Relaxed structures: K2MgSnTe4

One point defect at a time was put into K2MgSnTe4: Mg vacancy; K vacancy. The perfect cell has 32 atoms. Its lattice was held, and the atoms relaxed.

A neutral Mg vacancy in K2MgSnTe4 (I-42m), 32-atom cell, spin-polarized, relaxed in r2SCAN (VASP):
{"group": "I-4m2", "cell": {"a": 12.353, "c": 14.642}, "sites": [["K", "8g", 0.244, 0.244, 0], ["K", "8h", 0.247, 0.253, 0.25], ["Mg", "2b", 0, 0, 0.5], ["Mg", "2c", 0, 0.5, 0.25], ["Mg", "2d", 0, 0.5, 0.75], ["Sn", "4e", 0, 0, 0.2586], ["Sn", "4f", 0, 0.5, 0.0003], ["Te", "8i", 0, 0.1688, 0.8633], ["Te", "8i", 0, 0.1756, 0.3759], ["Te", "8i", 0, 0.327, 0.1215], ["Te", "8i", 0, 0.3271, 0.6226]]}

A neutral Mg vacancy in K2MgSnTe4 (I-42m), 32-atom cell, spin-polarized, relaxed in PBEsol (VASP) (doubtful):
{"group": "I-4m2", "cell": {"a": 12.098, "c": 14.447}, "sites": [["K", "8g", 0.243, 0.243, 0], ["K", "8h", 0.243, 0.257, 0.25], ["Mg", "2b", 0, 0, 0.5], ["Mg", "2c", 0, 0.5, 0.25], ["Mg", "2d", 0, 0.5, 0.75], ["Sn", "4e", 0, 0, 0.2577], ["Sn", "4f", 0, 0.5, 0.501], ["Te", "8i", 0, 0.1812, 0.377], ["Te", "8i", 0, 0.1901, 0.8475], ["Te", "8i", 0, 0.3205, 0.6279], ["Te", "8i", 0, 0.3217, 0.1216]]}

A neutral K vacancy in K2MgSnTe4 (I-42m), 32-atom cell, spin-polarized, relaxed in r2SCAN (VASP):
{"group": "F222", "cell": {"a": 14.642, "b": 17.469, "c": 17.469}, "sites": [["K", "4a", 0, 0, 0], ["K", "4b", 0, 0, 0.5], ["K", "4d", 0.25, 0.25, 0.75], ["K", "8e", 0.2498, 0, 0.5], ["K", "8j", 0.0292, 0.25, 0.25], ["Mg", "8f", 0, 0.247, 0], ["Mg", "8i", 0.25, 0.0002, 0.75], ["Sn", "8g", 0, 0, 0.2554], ["Sn", "8h", 0.25, 0.25, 0.0002], ["Te", "16k", 0.1184, 0.0874, 0.833], ["Te", "16k", 0.1248, 0.0848, 0.3389], ["Te", "16k", 0.1269, 0.165, 0.5862], ["Te", "16k", 0.1296, 0.1603, 0.0831]]}

A neutral K vacancy in K2MgSnTe4 (I-42m), 32-atom cell, spin-polarized, relaxed in PBEsol (VASP) (doubtful):
{"group": "F222", "cell": {"a": 14.447, "b": 17.109, "c": 17.109}, "sites": [["K", "4a", 0, 0, 0], ["K", "4b", 0, 0, 0.5], ["K", "4d", 0.25, 0.25, 0.75], ["K", "8e", 0.25, 0, 0], ["K", "8j", 0.0262, 0.25, 0.25], ["Mg", "8f", 0, 0.2459, 0], ["Mg", "8i", 0.25, 0.0006, 0.75], ["Sn", "8g", 0, 0, 0.2564], ["Sn", "8h", 0.25, 0.25, 0.0006], ["Te", "16k", 0.1177, 0.0899, 0.8356], ["Te", "16k", 0.1258, 0.0879, 0.3414], ["Te", "16k", 0.1264, 0.1631, 0.589], ["Te", "16k", 0.1301, 0.1579, 0.0869]]}
